Relaxed point defects in Ca2Ti2O5Cl2 (I4/mmm)

Each is one defect in a periodic cell, named by the atoms that it adds and removes. Nearby atoms may have rearranged, and its site needn't be the most stable one. Unless it was free, the lattice is the bulk crystal's, which may come from another functional.

Ti in place of one O atom (Ca18Cl18O44Ti19, charge +3, atomic moments summing to 1 μB), loosely relaxed in r2SCAN+rVV10:
99
Lattice="11.1678 0 0 0 11.1678 0 5.5839 5.5839 12.1107" pbc="T T T"
O 3.681 0.045 0.022
O 7.756 0.266 0.019
O 7.762 3.461 0.02
O 3.679 3.677 0.022
O 3.706 7.445 0.029
O 7.505 7.446 0.032
O 11.141 7.444 0.014
Ti 9.333 1.873 1.041
Ti 11.269 3.825 1.721
Ti 11.27 11.084 1.727
Ti 3.72 3.707 1.796
Ti 7.387 3.767 1.795
Ti 3.725 7.456 1.807
Ti 7.503 7.458 1.809
Ti 11.173 7.455 1.794
Ti 7.388 11.146 1.794
Ti 3.722 11.201 1.796
O 7.535 1.872 2.29
O 9.446 3.397 2.296
O 1.825 3.589 2.348
O 5.602 3.732 2.295
O 3.698 5.562 2.345
O 7.566 5.553 2.328
O 11.143 5.582 2.319
O 5.621 7.458 2.333
O 3.697 9.349 2.348
O 11.142 9.328 2.319
O 7.564 9.355 2.325
O 5.6 11.182 2.295
O 9.444 11.512 2.293
O 3.769 1.871 2.407
O 1.853 7.457 2.372
O 9.34 7.454 2.405
O 1.825 11.323 2.352
Ca 5.605 1.871 3.81
Ca 1.88 5.597 3.831
Ca 5.592 5.617 3.795
Ca 1.88 9.311 3.834
Ca 5.591 9.297 3.796
Ca 9.347 5.605 3.865
Ca 9.346 9.301 3.864
Ca 1.979 1.871 3.984
Ca 9.253 13.036 4.194
Cl 11.195 3.701 4.864
Cl 3.774 3.755 4.941
Cl 7.43 3.767 4.898
Cl 3.74 7.454 4.938
Cl 7.465 7.454 4.919
Cl 11.188 7.452 4.948
Cl 7.433 11.141 4.897
Cl 3.773 11.155 4.943
Cl 11.194 11.207 4.862
Cl 12.994 5.541 7.126
Cl 5.606 5.556 7.139
Cl 5.605 9.32 7.137
Cl 12.994 9.335 7.124
Cl 13.009 13.022 7.148
Cl 9.315 5.544 7.158
Cl 9.315 9.328 7.158
Cl 5.603 13.022 7.176
Cl 9.298 13.023 7.152
Ca 14.872 7.435 8.199
Ca 7.449 7.436 8.291
Ca 11.163 7.433 8.32
Ca 14.883 11.158 8.316
Ca 14.882 14.881 8.318
Ca 7.422 11.142 8.37
Ca 11.17 11.146 8.383
Ca 7.422 14.892 8.372
Ca 11.173 14.889 8.387
O 14.88 5.597 9.695
O 5.558 7.436 9.652
O 9.3 7.432 9.741
O 13.038 7.437 9.709
O 14.878 9.273 9.691
O 14.879 13.017 9.747
O 7.422 5.595 9.816
O 11.176 5.586 9.839
O 7.423 9.273 9.814
O 11.177 9.279 9.836
O 5.558 11.137 9.831
O 9.292 11.15 9.788
O 13.037 11.144 9.825
O 7.429 13.016 9.782
O 11.164 13.016 9.795
O 5.557 14.904 9.832
O 9.292 14.884 9.789
O 13.039 14.894 9.831
Ti 5.542 5.62 10.278
Ti 9.292 5.586 10.317
Ti 13.056 5.607 10.31
Ti 5.54 9.252 10.275
Ti 9.292 9.28 10.316
Ti 13.054 9.269 10.309
Ti 5.562 13.019 10.316
Ti 9.293 13.016 10.331
Ti 13.037 13.019 10.331
O 16.468 5.944 12.098
O 16.465 8.941 12.096

Ti in place of one O atom (Ca18Cl18O44Ti19, charge +1, atomic moments summing to 0.9 μB), loosely relaxed in r2SCAN+rVV10:
99
Lattice="11.1678 0 0 0 11.1678 0 5.5839 5.5839 12.1107" pbc="T T T"
O 3.73 0.031 0.009
O 10.886 0.349 0.003
O 10.873 3.369 0.011
O 3.727 3.69 0.012
O 3.714 7.445 0.016
O 7.477 7.446 0.005
O 11.161 7.442 0.017
Ti 9.468 1.888 1.132
Ti 3.761 3.713 1.805
Ti 7.444 3.776 1.781
Ti 11.273 3.788 1.779
Ti 3.74 7.458 1.811
Ti 7.493 7.46 1.802
Ti 11.188 7.451 1.815
Ti 7.443 11.141 1.774
Ti 11.277 11.116 1.771
Ti 3.766 11.199 1.803
O 7.576 1.873 2.26
O 9.383 3.575 2.341
O 5.622 3.728 2.322
O 7.524 5.592 2.338
O 5.613 7.462 2.342
O 7.53 9.325 2.337
O 5.622 11.192 2.318
O 9.394 11.353 2.321
O 3.784 1.873 2.4
O 1.872 3.622 2.359
O 3.728 5.572 2.352
O 11.186 5.599 2.358
O 1.885 7.457 2.386
O 9.347 7.457 2.375
O 3.727 9.342 2.353
O 11.188 9.313 2.355
O 1.872 11.291 2.36
Ca 5.646 1.875 3.766
Ca 1.902 5.596 3.811
Ca 5.615 5.609 3.774
Ca 9.342 5.59 3.797
Ca 1.901 9.316 3.809
Ca 5.615 9.312 3.775
Ca 9.345 9.324 3.795
Ca 1.963 1.87 3.915
Ca 9.292 13.039 4.099
Cl 3.784 3.741 4.95
Cl 11.206 3.721 4.902
Cl 7.439 3.754 4.939
Cl 7.472 7.457 4.93
Cl 7.442 11.157 4.934
Cl 11.203 11.187 4.9
Cl 3.757 7.456 4.953
Cl 11.181 7.453 4.959
Cl 3.783 11.169 4.951
Cl 13.001 5.548 7.133
Cl 5.596 5.561 7.15
Cl 5.596 9.314 7.146
Cl 13.001 9.326 7.133
Cl 9.287 13.02 7.144
Cl 13.017 13.019 7.145
Cl 9.287 5.55 7.166
Cl 9.287 9.32 7.167
Cl 5.589 13.021 7.194
Ca 14.866 7.436 8.236
Ca 7.429 7.434 8.319
Ca 11.142 7.434 8.305
Ca 14.882 11.157 8.327
Ca 11.148 14.876 8.349
Ca 14.881 14.877 8.326
Ca 7.405 11.139 8.382
Ca 11.147 11.151 8.352
Ca 7.406 14.893 8.381
O 14.869 5.588 9.707
O 5.549 7.437 9.678
O 9.291 7.431 9.747
O 13.011 7.434 9.707
O 14.869 9.279 9.707
O 7.414 5.59 9.825
O 11.149 5.573 9.772
O 7.413 9.274 9.828
O 11.15 9.288 9.782
O 5.549 11.137 9.841
O 9.279 11.153 9.779
O 13.015 11.154 9.775
O 7.42 13.015 9.781
O 11.146 13.013 9.772
O 14.873 13.016 9.757
O 5.55 14.901 9.838
O 9.279 14.878 9.778
O 13.016 14.878 9.772
Ti 5.523 5.619 10.311
Ti 9.284 5.581 10.318
Ti 13.016 5.586 10.279
Ti 5.522 9.253 10.316
Ti 9.285 9.283 10.32
Ti 13.02 9.278 10.287
Ti 5.56 13.019 10.333
Ti 9.288 13.016 10.33
Ti 13.022 13.015 10.316
O 13.207 5.717 12.076
O 13.233 9.155 12.085

Ti in place of one O atom (Ca18Cl18O44Ti19, charge +5, atomic moments summing to 0.9 μB), loosely relaxed in r2SCAN+rVV10:
99
Lattice="11.1678 0 0 0 11.1678 0 5.5839 5.5839 12.1107" pbc="T T T"
O 3.612 0.075 0.033
O 3.613 3.653 0.032
O 3.692 7.446 0.04
O 11.117 7.446 0.013
O 7.871 0.35 0.084
O 7.875 3.376 0.08
O 7.547 7.444 0.071
Ti 9.357 1.866 0.72
Ti 11.259 3.931 1.641
Ti 11.261 10.975 1.648
Ti 3.664 3.691 1.792
Ti 7.362 3.738 1.828
Ti 3.702 7.455 1.806
Ti 7.516 7.452 1.834
Ti 11.162 7.455 1.777
Ti 3.665 11.213 1.793
Ti 7.365 11.164 1.832
O 9.64 3.228 2.219
O 5.596 3.729 2.22
O 5.596 11.177 2.221
O 9.637 11.676 2.221
O 7.55 1.869 2.347
O 1.73 3.521 2.33
O 3.653 5.541 2.334
O 7.615 5.507 2.33
O 11.121 5.59 2.298
O 5.627 7.455 2.32
O 11.122 9.317 2.303
O 3.652 9.368 2.339
O 7.613 9.396 2.333
O 1.732 11.389 2.336
O 3.745 1.87 2.431
O 1.823 7.455 2.364
O 9.345 7.454 2.447
Ca 5.577 1.87 3.843
Ca 5.569 5.617 3.781
Ca 5.567 9.288 3.785
Ca 1.871 5.602 3.879
Ca 1.872 9.301 3.886
Ca 9.346 5.647 3.968
Ca 9.346 9.255 3.973
Ca 1.975 13.037 4.075
Ca 9.278 13.038 4.171
Cl 7.441 3.757 4.823
Cl 7.441 11.147 4.826
Cl 11.178 3.706 4.898
Cl 3.772 3.763 4.922
Cl 3.739 7.452 4.93
Cl 7.423 7.453 4.926
Cl 3.773 11.142 4.925
Cl 11.177 11.197 4.901
Cl 11.21 7.451 4.972
Cl 5.609 5.529 7.15
Cl 12.989 5.539 7.147
Cl 5.61 9.349 7.149
Cl 12.989 9.341 7.147
Cl 9.318 5.546 7.16
Cl 9.319 9.332 7.158
Cl 5.604 13.022 7.165
Cl 9.299 13.024 7.164
Cl 13.01 13.024 7.166
Ca 14.857 7.435 8.157
Ca 7.464 7.436 8.252
Ca 11.173 7.435 8.339
Ca 14.869 11.167 8.31
Ca 14.869 14.877 8.314
Ca 7.439 11.161 8.362
Ca 11.177 11.152 8.404
Ca 7.44 14.88 8.365
Ca 11.178 14.892 8.409
O 5.554 7.435 9.598
O 14.868 5.608 9.688
O 9.302 7.436 9.736
O 13.05 7.437 9.741
O 14.869 9.265 9.681
O 14.875 13.02 9.747
O 7.419 5.6 9.808
O 7.421 9.272 9.803
O 5.554 11.131 9.834
O 9.298 11.146 9.805
O 7.426 13.019 9.796
O 11.178 13.02 9.826
O 5.553 14.909 9.834
O 9.298 14.895 9.813
O 11.192 5.597 9.898
O 11.194 9.276 9.894
O 13.046 11.133 9.886
O 13.048 14.91 9.892
Ti 5.548 5.627 10.218
Ti 5.549 9.245 10.213
Ti 9.289 5.596 10.323
Ti 13.068 5.611 10.345
Ti 9.29 9.279 10.32
Ti 13.07 9.267 10.339
Ti 5.561 13.02 10.3
Ti 9.297 13.02 10.336
Ti 13.045 13.022 10.363
O 16.435 6.015 12.052
O 16.431 8.871 12.05

Ti in place of one Cl atom (Ca18Cl17O45Ti19, charge +3, atomic moments summing to 1.6 μB), relaxed in r2SCAN+rVV10:
99
Lattice="11.1678 0 0 0 11.1678 0 5.5839 5.5839 12.1107" pbc="T T T"
O 11.166 0.002 0.002
O 3.677 3.676 0.007
O 7.492 3.678 0.007
O 3.678 7.491 0.006
O 7.492 7.491 0.007
Ti 3.744 3.745 1.8
Ti 7.439 3.747 1.8
Ti 11.177 3.743 1.783
Ti 3.747 7.44 1.799
Ti 7.437 7.439 1.8
Ti 11.178 7.448 1.777
Ti 3.742 11.18 1.781
Ti 7.445 11.181 1.78
Ti 11.178 11.181 1.792
O 3.749 1.875 2.317
O 7.44 1.876 2.316
O 1.873 3.752 2.315
O 9.313 3.754 2.312
O 11.179 5.597 2.321
O 1.875 7.438 2.311
O 9.312 7.436 2.305
O 3.752 9.315 2.311
O 7.436 9.314 2.306
O 5.595 11.181 2.325
O 11.177 1.858 2.41
O 5.592 3.741 2.358
O 3.741 5.593 2.358
O 7.444 5.593 2.364
O 5.592 7.445 2.365
O 11.177 9.333 2.399
O 1.856 11.18 2.41
O 9.333 11.179 2.407
Ca 1.938 1.945 3.683
Ca 9.249 1.947 3.679
Ca 1.942 9.245 3.67
Ca 9.244 9.242 3.664
Ca 5.593 1.873 3.79
Ca 1.871 5.596 3.788
Ca 5.591 5.592 3.831
Ca 9.314 5.596 3.787
Ca 5.594 9.314 3.787
Cl 11.171 3.703 4.92
Cl 11.171 7.511 4.921
Cl 3.687 11.171 4.92
Cl 7.502 11.171 4.918
Cl 3.703 3.705 4.98
Cl 7.473 3.704 4.979
Cl 3.702 7.476 4.977
Cl 7.475 7.477 4.974
Ti 11.149 11.117 6.087
Cl 9.539 12.773 6.934
Cl 12.777 12.765 6.923
Cl 9.518 9.527 6.963
Cl 12.8 9.534 6.953
Cl 5.578 5.58 7.105
Cl 9.316 5.58 7.13
Cl 13.003 5.58 7.128
Cl 5.58 9.317 7.129
Cl 5.579 13.005 7.126
Ca 7.397 7.399 8.285
Ca 11.156 7.403 8.343
Ca 14.918 7.397 8.282
Ca 7.398 11.158 8.342
Ca 14.917 11.159 8.335
Ca 7.395 14.92 8.28
Ca 11.157 14.915 8.333
Ca 14.92 14.922 8.277
Ca 11.16 11.162 8.846
O 7.425 5.573 9.746
O 14.888 5.574 9.746
O 5.571 7.426 9.746
O 9.273 7.434 9.694
O 13.041 7.434 9.69
O 7.433 9.275 9.694
O 14.881 9.274 9.684
O 7.433 13.043 9.687
O 14.882 13.045 9.681
O 5.572 14.89 9.745
O 9.272 14.883 9.683
O 13.043 14.884 9.682
O 11.156 5.572 9.784
O 5.571 11.158 9.785
O 11.16 9.233 9.852
O 9.231 11.161 9.851
O 13.087 11.162 9.854
O 11.16 13.088 9.855
Ti 5.572 5.574 10.317
Ti 9.277 5.575 10.297
Ti 13.037 5.574 10.295
Ti 5.574 9.279 10.297
Ti 9.251 9.252 10.346
Ti 13.071 9.251 10.345
Ti 5.573 13.039 10.292
Ti 9.249 13.073 10.345
Ti 13.072 13.073 10.346
O 9.261 5.586 12.093
O 13.068 5.588 12.091
O 5.583 9.264 12.094
O 5.584 13.069 12.088

Ti in place of one Cl atom (Ca18Cl17O45Ti19, charge +2, atomic moments summing to 1.2 μB), relaxed in r2SCAN+rVV10:
99
Lattice="11.1678 0 0 0 11.1678 0 5.5839 5.5839 12.1107" pbc="T T T"
O 3.667 3.666 0.02
O 7.501 3.667 0.022
O 3.664 7.503 0.018
O 7.504 7.503 0.019
Ti 3.735 3.736 1.817
Ti 7.45 3.737 1.819
Ti 11.175 3.744 1.772
Ti 3.739 7.448 1.814
Ti 7.447 7.449 1.816
Ti 11.176 7.446 1.764
Ti 3.739 11.183 1.771
Ti 7.443 11.184 1.769
Ti 11.176 11.183 1.78
O 3.742 1.872 2.331
O 7.444 1.872 2.332
O 11.177 1.876 2.329
O 1.868 3.749 2.327
O 9.318 3.747 2.329
O 11.177 5.599 2.329
O 1.87 7.442 2.319
O 9.317 7.442 2.317
O 3.749 9.32 2.317
O 7.436 9.32 2.313
O 11.176 9.318 2.324
O 1.87 11.182 2.33
O 5.591 11.184 2.33
O 9.314 11.182 2.326
O 5.593 3.738 2.362
O 3.739 5.593 2.361
O 7.448 5.594 2.368
O 5.593 7.448 2.366
Ca 1.888 1.901 3.695
Ca 9.297 1.895 3.702
Ca 1.902 9.287 3.662
Ca 9.28 9.291 3.664
Ca 5.591 1.866 3.793
Ca 1.864 5.596 3.789
Ca 5.591 5.592 3.826
Ca 9.321 5.597 3.79
Ca 5.592 9.322 3.786
Cl 11.174 3.706 4.927
Cl 11.173 7.526 4.923
Cl 3.668 11.168 4.927
Cl 7.492 11.168 4.923
Cl 3.696 3.7 4.97
Cl 7.479 3.7 4.969
Cl 3.695 7.482 4.961
Cl 7.482 7.485 4.962
Ti 11.194 11.061 6.072
Cl 9.5 9.486 7.028
Cl 12.848 9.469 7.036
Cl 9.519 12.802 6.995
Cl 12.809 12.798 7.003
Cl 5.577 5.583 7.098
Cl 9.317 5.584 7.125
Cl 13.003 5.582 7.126
Cl 5.578 9.318 7.129
Cl 5.576 13.002 7.121
Ca 7.406 7.409 8.28
Ca 11.157 7.415 8.341
Ca 14.908 7.409 8.28
Ca 7.421 11.162 8.329
Ca 14.898 11.16 8.332
Ca 7.407 14.911 8.267
Ca 11.156 14.897 8.323
Ca 14.909 14.912 8.269
Ca 11.155 11.173 8.836
O 7.428 5.573 9.731
O 14.885 5.574 9.731
O 5.572 7.431 9.735
O 9.275 7.437 9.701
O 13.037 7.437 9.701
O 7.436 9.279 9.696
O 14.879 9.279 9.697
O 7.434 13.043 9.689
O 14.881 13.043 9.688
O 5.573 14.888 9.726
O 9.273 14.882 9.687
O 13.04 14.882 9.685
O 11.156 5.57 9.761
O 5.573 11.16 9.758
O 11.158 9.24 9.875
O 9.233 11.163 9.879
O 13.08 11.164 9.882
O 11.158 13.089 9.888
Ti 5.573 5.574 10.301
Ti 9.282 5.575 10.285
Ti 13.032 5.575 10.283
Ti 5.575 9.287 10.286
Ti 5.574 13.036 10.279
Ti 9.253 9.256 10.357
Ti 13.065 9.257 10.358
Ti 9.249 13.072 10.355
Ti 13.068 13.072 10.357
O 5.583 5.582 12.091
O 9.29 5.589 12.078
O 13.038 5.59 12.076
O 5.583 9.298 12.079
O 5.585 13.044 12.072

Ti in place of one Cl atom (Ca18Cl17O45Ti19, charge +4, atomic moments summing to 0.8 μB), relaxed in r2SCAN+rVV10:
99
Lattice="11.1679 0 0 0 11.1679 0 5.584 5.584 12.11" pbc="T T T"
O 3.716 3.667 0.049
O 3.715 7.488 0.054
O 3.726 11.174 0.056
Ti 7.437 11.175 1.743
Ti 3.74 3.744 1.839
Ti 11.197 3.75 1.761
Ti 7.416 3.751 1.777
Ti 3.739 7.431 1.845
Ti 7.412 7.429 1.777
Ti 11.196 7.428 1.759
Ti 11.199 11.174 1.77
Ti 3.754 11.172 1.854
O 9.305 3.776 2.218
O 9.304 7.404 2.212
O 7.414 1.862 2.313
O 1.875 3.746 2.34
O 7.412 5.59 2.336
O 11.194 5.59 2.292
O 1.875 7.433 2.344
O 7.412 9.319 2.31
O 9.323 11.174 2.315
O 3.753 1.871 2.374
O 11.2 1.854 2.372
O 5.584 3.743 2.393
O 3.736 5.588 2.423
O 5.583 7.437 2.4
O 3.752 9.308 2.374
O 11.199 9.327 2.37
O 1.864 11.173 2.448
O 5.62 11.174 2.454
Ca 9.28 1.996 3.525
Ca 9.28 9.183 3.522
Ca 1.921 1.931 3.719
Ca 9.295 5.591 3.73
Ca 1.92 9.247 3.719
Ca 5.577 1.908 3.813
Ca 1.852 5.588 3.822
Ca 5.577 9.274 3.815
Ca 5.595 5.589 3.87
Cl 7.51 3.677 4.944
Cl 11.08 3.723 4.874
Cl 7.51 7.499 4.943
Cl 11.078 7.453 4.875
Cl 3.725 11.174 5.013
Cl 3.67 3.679 5.058
Cl 3.668 7.497 5.06
Cl 8.25 11.172 5.112
Ti 10.478 11.168 6.163
Cl 12.359 9.684 6.649
Cl 12.354 12.659 6.652
Cl 5.633 5.58 7.09
Cl 12.976 5.58 7.118
Cl 5.687 9.352 7.099
Cl 5.69 12.975 7.098
Cl 9.308 5.577 7.169
Cl 9.367 9.397 7.252
Cl 9.369 12.935 7.259
Ca 14.953 7.384 8.242
Ca 14.953 14.944 8.24
Ca 7.419 7.391 8.337
Ca 14.957 11.164 8.29
Ca 7.42 14.935 8.338
Ca 11.152 7.379 8.375
Ca 11.151 14.951 8.381
Ca 7.396 11.161 8.482
Ca 11.182 11.165 8.88
O 13.067 7.44 9.643
O 14.89 9.272 9.606
O 14.892 13.058 9.605
O 13.067 14.89 9.644
O 14.906 5.579 9.721
O 5.575 7.425 9.73
O 5.577 14.898 9.73
O 7.445 5.579 9.796
O 11.17 5.581 9.815
O 9.292 7.431 9.759
O 7.439 9.271 9.774
O 5.552 11.162 9.8
O 13.127 11.166 9.793
O 7.44 13.052 9.773
O 9.292 14.894 9.768
O 11.196 9.231 9.857
O 9.263 11.162 9.929
O 11.196 13.096 9.865
Ti 5.586 5.577 10.312
Ti 13.06 5.583 10.266
Ti 13.094 9.248 10.323
Ti 5.568 9.271 10.294
Ti 5.569 13.053 10.291
Ti 13.095 13.086 10.324
Ti 9.297 5.579 10.368
Ti 9.274 9.246 10.393
Ti 9.274 13.076 10.398
O 5.616 5.584 12.102
O 13.041 5.589 12.06
O 5.577 9.252 12.08
O 13.069 9.258 12.096
O 5.579 13.081 12.078
O 13.067 13.081 12.097

Ti in place of one Ca atom (Ca17Cl18O45Ti19, charge +2), loosely relaxed in r2SCAN+rVV10:
99
Lattice="11.1679 0 0 0 11.1679 0 5.584 5.584 12.11" pbc="T T T"
Ti 3.73 3.733 1.813
Ti 7.459 3.732 1.812
Ti 11.179 3.743 1.795
Ti 3.729 7.462 1.813
Ti 7.458 7.46 1.814
Ti 11.179 7.453 1.796
Ti 3.739 11.182 1.795
Ti 7.45 11.182 1.796
Ti 11.179 11.182 1.783
O 3.738 1.875 2.345
O 7.453 1.875 2.344
O 11.18 1.883 2.305
O 1.872 3.74 2.344
O 9.317 3.74 2.343
O 1.872 7.455 2.346
O 9.317 7.455 2.342
O 3.737 9.319 2.345
O 7.453 9.319 2.341
O 11.18 9.313 2.305
O 1.881 11.183 2.305
O 9.31 11.183 2.305
O 5.594 3.738 2.352
O 3.736 5.597 2.353
O 7.454 5.596 2.353
O 11.18 5.597 2.356
O 5.594 7.456 2.352
O 5.595 11.181 2.356
Ca 1.862 1.864 3.773
Ca 5.594 1.869 3.801
Ca 9.327 1.865 3.772
Ca 1.866 5.595 3.802
Ca 5.593 5.595 3.808
Ca 9.32 5.596 3.801
Ca 1.861 9.33 3.773
Ca 5.595 9.322 3.8
Ca 9.327 9.329 3.77
Cl 11.176 11.181 4.847
Cl 3.704 3.706 4.977
Cl 7.475 3.704 4.979
Cl 11.173 3.713 4.972
Cl 3.703 7.477 4.977
Cl 7.475 7.479 4.977
Cl 11.173 7.469 4.972
Cl 3.712 11.176 4.973
Cl 7.467 11.177 4.972
Cl 5.574 5.576 7.171
Cl 9.286 5.576 7.163
Cl 13.029 5.577 7.163
Cl 5.573 9.29 7.163
Cl 9.43 9.427 7.237
Cl 12.885 9.43 7.24
Cl 9.43 12.882 7.241
Cl 12.896 12.894 7.238
Cl 5.578 13.028 7.162
Ca 11.154 7.432 8.22
Ca 7.433 11.154 8.221
Ca 14.882 11.159 8.216
Ca 11.155 14.884 8.216
Ca 7.437 7.44 8.28
Ca 14.873 7.438 8.278
Ca 7.436 14.879 8.278
Ca 14.875 14.877 8.277
Ti 11.154 11.164 8.94
O 11.155 5.572 9.722
O 14.852 5.572 9.748
O 14.856 9.342 9.749
O 11.156 9.424 9.721
O 5.57 11.158 9.721
O 9.418 11.16 9.726
O 12.892 11.161 9.725
O 11.158 12.897 9.73
O 5.569 14.856 9.749
O 9.338 14.859 9.749
O 7.455 5.572 9.751
O 5.568 7.458 9.751
O 9.338 7.455 9.757
O 12.969 7.456 9.755
O 7.451 9.34 9.757
O 7.453 12.974 9.753
O 14.859 12.973 9.752
O 12.97 14.862 9.751
Ti 5.57 5.573 10.296
Ti 9.313 5.573 10.308
Ti 12.998 5.574 10.309
Ti 9.227 9.231 10.326
Ti 13.087 9.229 10.325
Ti 5.57 9.315 10.307
Ti 5.572 13 10.309
Ti 9.225 13.09 10.326
Ti 13.09 13.092 10.326
O 5.582 5.584 12.078
O 9.344 5.584 12.088
O 12.988 5.586 12.089
O 5.582 9.347 12.087
O 9.279 9.282 12.1
O 13.055 9.281 12.099
O 5.583 12.991 12.089
O 9.275 13.062 12.1
O 13.058 13.06 12.101

Ti in place of one Ca atom (Ca17Cl18O45Ti19, charge +1, atomic moments summing to 0.9 μB), relaxed in r2SCAN+rVV10:
99
Lattice="11.1679 0 0 0 11.1679 0 5.584 5.584 12.11" pbc="T T T"
Ti 3.731 3.733 1.807
Ti 7.458 3.733 1.807
Ti 11.178 3.74 1.792
Ti 3.73 7.461 1.807
Ti 7.458 7.46 1.807
Ti 11.179 7.453 1.793
Ti 3.737 11.181 1.792
Ti 7.45 11.182 1.793
Ti 11.178 11.181 1.788
O 3.737 1.873 2.343
O 7.453 1.874 2.344
O 11.179 1.881 2.316
O 1.871 3.739 2.343
O 5.595 3.738 2.349
O 9.318 3.739 2.344
O 3.736 5.597 2.349
O 7.454 5.597 2.349
O 1.872 7.455 2.344
O 5.595 7.456 2.349
O 9.318 7.454 2.342
O 3.737 9.321 2.345
O 7.452 9.321 2.341
O 11.18 9.313 2.317
O 1.878 11.181 2.316
O 9.311 11.182 2.316
O 11.179 5.596 2.353
O 5.594 11.181 2.353
Ca 1.868 1.869 3.777
Ca 5.593 1.872 3.794
Ca 9.319 1.87 3.777
Ca 1.871 5.595 3.794
Ca 5.593 5.595 3.798
Ca 9.316 5.595 3.794
Ca 1.869 9.322 3.778
Ca 5.593 9.318 3.794
Ca 9.319 9.322 3.775
Cl 11.174 11.177 4.864
Cl 3.717 3.719 4.965
Cl 7.461 3.719 4.966
Cl 11.173 3.718 4.959
Cl 3.717 7.463 4.966
Cl 7.462 7.464 4.964
Cl 11.172 7.465 4.958
Cl 3.716 11.176 4.959
Cl 7.463 11.175 4.958
Cl 5.576 5.577 7.163
Cl 9.297 5.578 7.163
Cl 13.02 5.578 7.161
Cl 5.577 9.299 7.163
Cl 9.36 9.363 7.213
Cl 12.957 9.363 7.212
Cl 5.576 13.023 7.161
Cl 9.363 12.957 7.214
Cl 12.959 12.962 7.21
Ca 7.433 7.437 8.293
Ca 11.157 7.448 8.256
Ca 14.878 7.437 8.29
Ca 7.444 11.159 8.257
Ca 14.867 11.16 8.254
Ca 7.433 14.881 8.291
Ca 11.157 14.87 8.254
Ca 14.879 14.882 8.29
Ti 11.154 11.159 8.84
O 11.155 5.573 9.735
O 11.155 9.369 9.725
O 5.57 11.158 9.735
O 9.364 11.158 9.727
O 12.944 11.16 9.726
O 11.157 12.948 9.727
O 7.448 5.572 9.757
O 14.861 5.574 9.756
O 9.32 7.448 9.763
O 12.99 7.45 9.763
O 5.569 7.451 9.758
O 7.446 9.323 9.763
O 14.863 9.324 9.76
O 7.447 12.993 9.764
O 14.865 12.993 9.76
O 5.57 14.864 9.756
O 9.32 14.866 9.759
O 12.99 14.868 9.761
Ti 5.571 5.573 10.298
Ti 9.308 5.573 10.305
Ti 13.004 5.575 10.306
Ti 5.57 9.31 10.305
Ti 9.249 9.252 10.321
Ti 13.063 9.253 10.319
Ti 5.572 13.006 10.306
Ti 9.25 13.067 10.32
Ti 13.065 13.068 10.319
O 5.581 5.584 12.087
O 9.337 5.582 12.092
O 12.995 5.587 12.093
O 5.579 9.34 12.092
O 9.292 9.294 12.105
O 13.044 9.294 12.105
O 5.584 12.998 12.094
O 9.29 13.048 12.105
O 13.044 13.045 12.105
